Relaxed crystal structures

Sr(OH)F (Pmn21), relaxed in r2SCAN:
{"group": "Pmn2_1", "cell": {"a": 3.832, "b": 5.912, "c": 5.143}, "sites": [["Sr", "2a", 0, 0.2469, 0], ["O", "2a", 0, 0.8691, 0.2163], ["H", "2a", 0, 0.7761, 0.061], ["F", "2a", 0, 0.605, 0.7524]]}

Mg(OH)F (Pmn21), relaxed in r2SCAN:
{"group": "Pmn2_1", "cell": {"a": 3.057, "b": 5.013, "c": 4.55}, "sites": [["Mg", "2a", 0, 0.2403, 0], ["O", "2a", 0, 0.8989, 0.2458], ["H", "2a", 0, 0.7842, 0.0745], ["F", "2a", 0, 0.5841, 0.7385]]}

LiHF2 (Pnnm), relaxed in r2SCAN:
{"group": "Pnnm", "cell": {"a": 4.308, "b": 4.938, "c": 2.933}, "sites": [["Li", "2a", 0, 0, 0], ["H", "2c", 0, 0.5, 0], ["F", "4g", 0.2159, 0.3677, 0]]}

LiHF2 (I-4m2), relaxed in r2SCAN:
{"group": "I-4m2", "cell": {"a": 3.099, "c": 8.656}, "sites": [["Li", "2a", 0, 0, 0], ["H", "2c", 0, 0.5, 0.25], ["F", "4f", 0, 0.5, 0.1191]]}

KHF2 (Pnnm), relaxed in r2SCAN:
{"group": "Pnnm", "cell": {"a": 5.176, "b": 6.183, "c": 4.019}, "sites": [["K", "2a", 0, 0, 0], ["H", "2c", 0, 0.5, 0], ["F", "4g", 0.1854, 0.4015, 0]]}

CsHF2 (Pmn21), relaxed in r2SCAN:
{"group": "Pmn2_1", "cell": {"a": 5.13, "b": 4.899, "c": 6.191}, "sites": [["Cs", "2a", 0, 0.132, 0], ["F", "2a", 0, 0.6075, 0.3312], ["H", "2a", 0, 0.4126, 0.4268], ["F", "2a", 0, 0.2039, 0.5117]]}

CsHF2 (Immm), relaxed in r2SCAN:
{"group": "Immm", "cell": {"a": 4.72, "b": 5.999, "c": 6.011}, "sites": [["Cs", "2a", 0, 0, 0], ["H", "2d", 0.5, 0, 0.5], ["F", "4j", 0.5, 0, 0.3112]]}

Be(OH)F (Pmn21), relaxed in r2SCAN:
{"group": "Pmn2_1", "cell": {"a": 2.747, "b": 2.707, "c": 8.813}, "sites": [["Be", "2a", 0, 0.0554, 0], ["F", "2a", 0, 0.5642, 0.0988], ["H", "2a", 0, 0.6936, 0.3281], ["O", "2a", 0, 0.9492, 0.4048]]}

HBO2 (Pmn21), relaxed in r2SCAN:
{"group": "Pmn2_1", "cell": {"a": 2.554, "b": 2.467, "c": 8.113}, "sites": [["B", "2a", 0, 0.1176, 0], ["O", "2a", 0, 0.6192, 0.0925], ["H", "2a", 0, 0.7227, 0.2792], ["O", "2a", 0, 0.8993, 0.3921]]}

Be(OH)F (Pmn21), relaxed in r2SCAN:
{"group": "Pmn2_1", "cell": {"a": 2.757, "b": 8.338, "c": 2.716}, "sites": [["Be", "2a", 0, 0.2341, 0], ["F", "2a", 0, 0.1387, 0.5059], ["O", "2a", 0, 0.6585, 0.5004], ["H", "2a", 0, 0.5959, 0.8014]]}
